Relaxed structures: amorphous Al48Si30B22 oxide

A learned potential made each cell by melting and quenching, and DFT then relaxed it at 0 K.

A cell of the glass, with its volume free (Al18B8O61Si11), relaxed in r2SCAN+rVV10:
98
Lattice="10.8153 0 0 0 10.8153 0 0 0 10.8153" pbc="T T T"
O 6.598 2.146 0.079
O 9.981 1.205 0.228
O 9.123 6.342 0.328
O 9.249 9.347 0.321
O 5.349 7.991 0.41
O 3.182 9.216 0.356
O 0.945 10.191 0.52
Al 10.684 3.038 0.708
Si 10.761 6.194 0.882
Si 10.307 10.604 0.923
O 3.177 1.225 1.275
Al 8.851 7.878 1.271
Si 4.144 8.509 1.379
O 0.148 4.734 1.467
B 6.675 2.031 1.581
O 8.084 1.853 1.848
O 6.061 3.336 1.903
O 5.996 0.838 2.064
O 10.375 7.345 2.094
O 7.429 8.311 2.234
O 3.41 7.495 2.342
Al 4.246 0.624 2.384
O 4.804 9.631 2.398
O 10.59 2.621 2.51
O 9.936 10.622 2.462
O 4.223 5.074 2.567
O 6.931 5.978 2.565
Al 6.542 10.003 2.69
Al 9.397 1.414 2.967
Al 5.82 4.654 3.005
B 7.066 7.19 3.11
O 1.712 5.823 3.278
Si 3.306 6.163 3.279
Al 0.605 4.008 3.408
O 2.196 3.271 3.711
Al 0.327 6.843 3.651
O 3.787 1.033 3.988
O 10.249 5.384 3.995
O 7.279 10.291 4.129
O 6.902 7.478 4.418
Si 2.843 2.159 4.595
O 9.284 1.254 4.711
O 0.736 8.099 4.663
O 5.782 4.415 4.812
O 3.844 6.44 4.785
O 8.286 3.873 5.037
O 10.784 3.479 5.168
Al 7.678 0.596 5.323
O 1.57 1.208 5.33
O 6.576 1.931 5.396
Si 9.575 4.809 5.416
O 8.688 6.361 5.547
B 7.431 6.778 5.508
B 0.545 9.04 5.577
Al 10.64 1.837 5.699
Si 6.877 3.453 5.718
Al 4.958 5.682 5.827
O 3.622 2.686 5.968
B 2.115 0.131 6.098
O 10.146 9.347 6.075
O 1.68 9.71 6.05
O 6.477 6.488 6.481
O 3.247 0.44 6.854
B 3.99 1.754 6.872
O 8.045 10.717 6.859
O 10.061 4.935 6.974
O 10.484 0.937 7.175
O 6.789 3.923 7.232
Si 9.579 10.403 7.184
O 4.536 5.316 7.5
O 4.826 1.676 7.901
B 9.753 5.881 7.911
Al 6.577 5.429 8.105
B 4.125 6.312 8.36
O 10.661 6.752 8.353
Al 4.147 0.176 8.521
O 8.449 5.759 8.541
O 9.601 9.586 8.598
O 2.921 6.69 8.675
O 5.374 6.918 8.847
O 1.614 9.022 9.049
O 4.981 9.565 8.963
Al 1.333 7.29 9.094
O 2.805 0.506 9.622
Si 5.693 8.318 9.661
O 7.325 8.493 9.652
Si 8.415 9.701 9.657
O 7.844 0.328 9.852
O 6.599 4.814 9.954
Al 8.343 5.017 10.164
Si 2.096 9.949 10.245
O 4.038 3.319 10.314
O 1.251 2.834 10.588
O 9.097 3.491 10.594
Al 8.322 1.804 10.714
Al 2.805 2.197 10.728
Al 5.607 3.586 10.811
O 1.023 6.806 10.751

A cell of the glass, with its volume free (Al18B8O61Si11), relaxed in r2SCAN+rVV10:
98
Lattice="10.7794 0 0 0 10.7794 0 0 0 10.7794" pbc="T T T"
O 9.686 2.77 0.071
O 7.169 0.918 0.201
O 5.385 2.837 0.292
O 9.751 5.084 0.434
O 6.747 4.869 0.571
O 2.432 0.307 0.703
O 10.089 8.309 0.678
O 4.813 0.317 0.812
Al 7.563 10.069 0.809
O 9.29 10.63 0.816
O 2.656 4.887 0.899
Al 10.433 6.58 0.95
Al 3.766 3.278 1.083
B 3.587 0.7 1.307
B 6.199 3.817 1.308
O 7.087 3.024 2.049
O 4.962 4.216 2.062
Si 2.443 6.013 2.223
O 3.347 7.3 2.216
O 3.566 1.746 2.268
O 0.848 6.199 2.277
Al 9.331 8.481 2.311
O 7.655 9.205 2.318
O 9.228 6.741 2.37
O 9.467 2.317 2.868
O 0.949 1.781 3.14
B 10.737 2.667 3.19
O 5.456 9.158 3.207
Si 8.107 3.108 3.282
O 2.92 5.036 3.487
Al 9.846 5.568 3.517
B 6.753 9.132 3.5
O 0.241 4.018 3.605
Al 4.361 7.838 3.614
Al 2.53 1.463 3.733
Al 4.813 4.94 3.674
O 10.223 8.852 3.736
O 8.45 4.573 3.814
O 5.349 6.486 3.978
O 7.451 2.225 4.502
O 3.006 0.096 4.606
Al 1.739 4.248 4.593
O 7.393 9.081 4.674
O 5.251 3.68 4.798
B 10.09 8.123 4.835
O 2.709 2.811 4.862
O 10.229 6.724 4.946
O 3.31 8.306 4.944
Si 6.504 2.963 5.565
Si 3.294 9.707 5.691
O 1.267 4.943 6.025
O 9.798 8.804 6.052
Al 3.906 2.919 6.162
Al 8.025 9.397 6.232
O 5.516 1.971 6.421
O 7.337 3.923 6.537
Al 0.093 6.021 6.572
O 4.58 10.029 6.643
O 8.223 0.267 6.746
O 2.014 9.839 6.82
O 3.995 4.444 6.912
O 0.052 0.382 7.137
O 3.197 1.599 7.232
Al 0.359 9.184 7.179
O 9.537 5.233 7.331
O 0.837 7.386 7.417
Al 4.798 0.743 7.463
Si 9.364 0.958 7.622
O 9.354 2.566 7.57
Si 8.567 4.004 7.599
O 7.507 8.488 7.591
Al 1.752 0.698 7.662
O 4.446 6.948 7.875
Si 4.185 5.376 8.161
B 4.262 7.979 8.794
O 2.799 5.307 9.026
Si 6.966 8.164 9.042
O 0.168 9.078 9.001
O 5.378 0.978 9.054
O 7.871 4.102 9.067
O 5.361 4.855 9.136
Al 1.417 7.755 9.079
O 9.264 0.444 9.189
O 3.032 8.332 9.217
O 5.409 8.569 9.316
O 1.55 0.87 9.351
O 7.283 6.645 9.476
Si 6.825 5.127 9.775
O 0.686 3.991 9.973
O 7.844 9.081 10.14
Si 1.802 5.098 10.222
Al 9.735 9.549 10.183
B 2.223 1.256 10.442
O 1.054 6.575 10.38
Si 5.627 1.307 10.572
O 2.836 2.471 10.607
Al 8.932 1.325 10.698
B 10.247 3.966 10.675

A cell of the glass, with its volume free (Al18B8O63Si12), relaxed in r2SCAN+rVV10:
101
Lattice="11.0292 0 0 0 11.0292 0 0 0 11.0292" pbc="T T T"
Al 1.995 8.631 0.018
O 1.859 4.518 0.1
O 1.848 1.633 0.197
O 6.57 2.048 0.242
O 1.961 6.917 0.23
O 9.52 8.423 0.323
Al 5.3 8.025 0.389
O 10.184 0.395 0.648
O 8.188 5.805 0.576
O 1.12 9.963 0.835
O 4.279 0.856 1.439
Al 0.815 0.723 1.517
O 6.422 8.077 1.636
Si 7.031 2.412 1.783
Si 9.214 0.439 1.981
O 8.562 1.903 2.037
O 7.091 3.99 1.985
Si 8.195 5.164 2.089
O 0.518 2.465 2.154
O 8.094 10.396 2.298
B 4.608 1.795 2.388
O 9.679 4.727 2.487
O 5.936 1.811 2.79
O 3.731 2.737 2.827
O 10.51 0.099 2.995
O 1.976 0.733 3.008
Al 2.052 2.597 3.097
O 7.615 6.248 3.104
Si 6.474 7.398 3.109
Al 10.594 3.499 3.25
O 5.003 6.88 3.432
B 10.822 9.892 3.672
O 9.892 8.984 3.902
Al 8.251 9.637 3.871
O 1.22 3.856 4.068
O 1.097 9.816 4.094
B 1.863 10.952 4.102
O 2.782 5.595 4.15
O 7.046 8.478 4.172
O 9.763 2.663 4.483
B 1.871 4.898 4.799
Al 4.184 6.376 4.876
O 2.475 0.328 5.242
O 8.451 10.596 5.385
B 10.06 2.231 5.72
O 4.826 5.124 5.915
O 5.362 7.715 5.882
O 7.237 6.272 6.03
O 6.739 1.151 6.1
O 1.526 5.107 6.135
O 3.011 7.309 6.177
B 6.724 7.562 6.153
B 8.067 0.727 6.266
O 0.277 2.246 6.282
O 9.049 1.7 6.498
Si 6.211 5.196 6.69
O 6.857 3.716 6.772
Al 4.17 8.504 6.815
Al 8.649 9.483 6.804
Si 2.587 10.852 6.767
O 4.464 2.292 6.85
Si 6.063 2.326 6.943
O 7.313 8.477 6.938
O 4.062 10.231 6.969
Si 2.125 6.254 7.119
O 1.561 9.677 7.175
O 10.098 8.95 7.5
O 8.145 10.963 7.67
O 2.353 1.084 7.794
O 0.951 7.162 7.77
Al 0.689 1.857 7.9
Si 0.548 8.704 7.993
O 3.046 5.723 8.345
O 5.969 5.759 8.254
Al 4 1.733 8.427
O 4.347 8.186 8.537
O 10.702 0.631 8.63
O 6.038 2.025 8.655
Si 9.13 0.502 8.856
Al 4.491 6.431 8.956
O 0.971 3.092 9.069
O 8.506 1.817 9.517
Al 4.686 9.623 9.547
O 4.155 0.261 9.576
O 8.164 7.161 9.623
O 0.747 9.009 9.633
Si 7.109 2.564 9.821
O 7.28 4.123 9.799
O 9.001 10.197 9.833
O 3.509 2.702 9.893
Al 6.993 5.808 9.943
Si 1.909 3.121 10.334
Al 7.996 8.811 10.303
O 6.251 9.176 10.271
O 5.363 6.49 10.529
O 10.941 5.857 10.675
Al 9.486 6.716 10.849
Al 10.566 9.818 10.843
Al 3.584 1.19 10.979
B 1.223 5.792 11.009
O 3.777 8.922 10.984

A cell of the glass, with its volume free (Al18B8O61Si11), relaxed in r2SCAN+rVV10:
98
Lattice="10.6285 0 0 0 10.6285 0 0 0 10.6285" pbc="T T T"
O 7.083 0.146 0.487
O 1.439 0.484 0.466
O 3.206 5.557 0.631
Si 2.043 1.959 0.81
O 3.842 8.747 0.95
Si 7.257 1.618 1.115
O 5.6 6.571 1.148
Al 5.547 8.31 1.078
O 0.694 2.76 1.445
O 8.709 1.807 1.741
O 3.35 2.007 1.66
Si 4.355 5.77 1.741
O 1.465 7.793 1.89
Si 2.927 8.47 2.191
O 6.129 1.935 2.255
O 6.195 8.993 2.482
Al 10.07 2.199 2.643
Al 4.577 2.727 2.65
O 4.565 4.463 2.615
O 0.733 5.636 2.689
B 1.176 6.861 2.838
O 3.707 6.96 2.909
O 2.848 9.603 3.29
O 9.676 3.737 3.495
O 0.383 1.25 3.763
O 8.269 8.1 3.76
Si 7.099 9.29 3.757
O 7.443 0.221 3.899
O 7.364 3.488 3.913
B 8.402 4.279 3.857
Al 0.603 4.458 3.964
Al 6.651 1.836 4.133
O 1.766 3.186 4.074
O 8.437 5.662 4.183
O 1.556 7.233 4.204
B 1.47 1.877 4.281
O 4.8 2.134 4.3
B 8.707 7.006 4.43
Al 3.267 6.817 4.645
Al 2.703 10.012 4.94
O 2.374 1.155 5.073
O 6.291 8.863 5.135
O 9.617 7.192 5.478
O 3.698 8.299 5.455
O 0.407 5.038 5.596
O 3.063 5.361 5.624
Al 0.61 7.731 5.591
O 1.005 9.493 5.623
Al 3.972 1.758 5.831
O 4.277 10.568 5.849
O 6.739 1.891 5.931
Si 5.013 9.121 6.02
B 4.168 4.625 6.124
O 5.339 5.24 6.189
O 8.892 3.582 6.368
Al 9.37 5.298 6.464
O 3.872 3.372 6.63
O 9.259 10.481 6.567
Si 7.732 2.648 6.908
Al 1.537 5.414 6.924
O 1.678 7.2 6.884
Si 0.164 10.153 6.886
O 7.944 6.008 7.076
O 0.95 0.767 7.522
Al 6.483 5.336 7.522
O 5.349 8.718 7.532
B 8.509 0.225 7.665
O 3.149 1.476 7.807
B 2.265 0.448 7.916
O 8.295 1.507 7.946
O 10.523 5.525 7.854
O 6.772 3.534 8.021
O 0.089 8.899 7.972
O 2.579 9.792 8.18
O 2.492 4.807 8.331
Al 1.859 8.198 8.392
Al 3.171 3.116 8.546
O 8.08 9.851 8.567
O 5.813 1.066 8.824
O 5.703 6.272 8.752
Si 5.115 7.734 8.799
O 3.493 7.471 8.99
Si 6.013 2.617 9.266
Al 9.447 8.845 9.29
O 4.621 3.369 9.446
Si 10.34 6.072 9.391
Al 6.588 10.328 9.546
O 1.19 6.886 9.563
O 9.218 7.183 9.632
Al 2.752 5.974 9.69
O 5.863 8.703 9.939
O 10.194 1.537 9.968
O 1.972 2.825 9.989
O 10.261 4.736 10.267
Al 0.153 3.122 10.361
O 10.217 9.818 10.448
B 0.153 0.411 10.489
O 6.988 2.725 10.549

A cell of the glass, with its volume free (Al17B9O61Si11), relaxed in r2SCAN+rVV10:
98
Lattice="10.4279 0 0 0 10.4279 0 0 0 10.4279" pbc="T T T"
O 8.84 8.276 0.019
O 5.248 9.144 0.275
O 1.645 1.379 0.384
Al 8.761 4.248 0.445
O 6.923 4.1 0.645
O 4.556 4.902 0.555
Si 2.046 10.217 0.653
O 1.667 4.235 0.815
O 9.889 2.9 0.914
Al 2.409 5.904 0.934
Al 10.076 1.061 1.049
O 1.079 6.925 1.006
O 0.554 9.681 1.056
Al 10.248 8.02 1.187
O 8.261 0.344 1.316
Si 5.733 4.816 1.639
Si 4.801 9.643 1.71
O 3.234 10.111 1.753
O 5.727 0.477 2.125
Al 0.405 3.946 2.095
O 9.224 4.943 2.054
O 6.298 6.214 2.229
O 3.225 5.966 2.459
Si 7.277 0.584 2.618
O 9.538 7.517 2.713
O 10.346 1.002 2.776
O 5.022 8.477 2.802
O 5.603 3.773 2.864
O 7.411 2.182 2.968
Si 9.567 6.039 3.305
O 1.125 2.862 3.432
Si 5.782 7.214 3.44
B 0.925 1.448 3.494
O 0.608 5.216 3.534
B 6.41 2.907 3.557
O 7.572 9.969 3.765
Si 3.251 6.21 4.025
O 1.743 0.666 4.235
O 4.803 6.417 4.426
O 6.951 7.684 4.437
O 2.341 7.359 4.624
O 3.947 1.489 4.654
Al 1.331 4.085 4.688
O 8.825 5.815 4.696
B 2.963 0.535 4.843
O 6.203 2.737 4.906
O 2.933 4.796 4.851
B 7.378 9.091 4.874
O 8.687 8.556 5.449
O 9.611 0.304 5.498
O 3.202 9.905 5.625
Si 4.987 2.095 5.72
B 9.772 9.346 5.67
Al 2.138 8.557 5.81
Al 7.951 6.804 5.864
O 6.572 9.508 5.921
O 0.488 8.841 6.093
O 1.46 3.468 6.343
B 9.151 1.12 6.441
O 6.681 5.683 6.487
O 4.152 3.131 6.686
Al 3.048 4.556 6.653
O 9.765 2.308 6.804
O 5.489 1.26 7.035
B 0.312 3.453 7.236
O 10.002 4.615 7.239
O 2.026 5.846 7.221
O 8.197 0.845 7.416
B 5.812 5.354 7.376
Al 6.572 10.315 7.412
O 4.439 5.539 7.457
O 8.518 7.043 7.632
O 2.648 8.327 7.605
O 3.118 0.784 8.207
Al 4.249 2.119 8.249
Al 9.808 5.975 8.215
O 4.935 9.274 8.325
Si 2.036 6.933 8.38
Si 3.353 9.642 8.435
Al 9.336 1.966 8.576
O 0.526 2.918 8.666
O 6.066 4.65 8.675
O 0.533 7.136 8.805
O 3.235 3.508 9.021
O 7.011 9.721 9.084
O 8.177 3.07 9.326
Al 4.228 5.069 9.259
Al 7.931 7.155 9.346
O 6.227 7.424 9.375
O 5.558 2.226 9.475
B 5.808 8.78 9.455
Si 6.621 3.384 9.563
O 2.998 6.348 9.618
O 9.587 0.669 9.717
O 8.841 5.629 9.749
O 2.582 9.345 9.831
Al 1.763 2.974 9.953
Al 8.346 9.936 10.176

A cell of the glass, with its volume free (Al18B8O61Si11), relaxed in r2SCAN+rVV10:
98
Lattice="10.7231 0 0 0 10.7231 0 0 0 10.7231" pbc="T T T"
Al 1.921 1.653 0.019
O 5.244 1.086 0.052
B 9.79 1.625 0.139
O 8.256 3.95 0.129
Si 9.148 5.375 0.316
Al 4.278 10.242 0.532
O 5.94 9.263 0.765
O 1.202 6.958 0.941
Al 5.33 2.652 1.063
B 8.167 2.903 1.145
O 9.359 2.235 1.298
O 1.881 2.743 1.395
O 8.119 8.172 1.545
O 6.993 2.565 1.562
O 9.255 5.946 1.766
Si 6.707 8.611 2.096
O 3.603 10.255 2.124
Al 3.048 3.671 2.412
O 2.716 5.348 2.435
Si 1.853 6.688 2.437
Al 9.529 7.581 2.432
O 4.49 2.8 2.519
O 10.425 9.118 2.452
Al 0.721 2.579 2.768
O 5.756 7.577 2.91
O 2.803 7.901 2.855
O 0.17 1.006 3.021
O 10.382 3.895 3.124
O 0.553 6.687 3.437
Si 3.065 9.414 3.397
O 6.967 9.624 3.402
Si 0.168 10.22 3.493
O 2.07 3.124 3.849
O 7.924 4.041 4.064
O 1.654 9.918 4.077
O 9.057 7.664 4.236
O 5.41 4.992 4.294
Si 9.511 3.892 4.429
Al 5.566 8.421 4.453
Al 8.194 9.188 4.596
O 4.156 9.385 4.579
O 9.672 10.275 4.748
Si 6.636 4.217 4.995
Al 10.463 6.856 4.966
B 4.635 5.689 5.188
O 7.447 0.843 5.29
O 9.757 2.601 5.344
Al 2.709 3.443 5.367
O 9.804 5.207 5.469
Al 9.126 1.043 5.628
B 6.334 1.458 5.709
O 6.144 2.832 5.654
O 3.567 4.973 5.693
O 5.039 6.908 5.674
O 6.94 8.505 5.702
O 3.317 1.991 6.104
O 7.084 5.289 6.22
O 5.365 0.704 6.337
O 0.419 7.505 6.391
B 4.126 1.053 6.707
Al 6.587 7.06 6.664
O 1.92 3.864 6.928
Al 8.763 5.193 6.934
B 2.925 5.003 7.205
O 9.191 0.609 7.337
O 2.496 6.281 7.407
O 8.513 6.89 7.428
O 0.827 1.148 7.526
Si 1.433 7.475 7.647
Al 2.2 2.166 7.677
B 10.535 0.372 7.916
O 3.509 0.672 7.875
O 2.166 8.869 7.909
O 8.784 3.94 8.048
O 3.93 4.489 8.109
O 6.374 7.525 8.472
Si 8.005 7.371 8.893
Al 3.02 9.987 8.859
O 10.373 10.159 8.857
O 0.662 7.027 9.041
Al 8.618 10.566 8.95
O 6.707 0.043 9.146
O 6.428 2.405 9.18
Al 8.039 3.021 9.235
O 2.491 2.728 9.382
O 8.11 8.888 9.43
Si 3.443 4.117 9.616
O 4.435 9.305 9.628
B 6.098 1.19 9.664
Al 6.166 9.077 9.659
O 8.791 1.474 9.86
O 8.311 6.291 9.993
O 2.458 5.29 10.104
Si 1.088 6.095 10.296
O 2.728 0.146 10.4
O 10.6 5.004 10.43
O 0.283 1.263 10.615
O 4.539 3.803 10.715
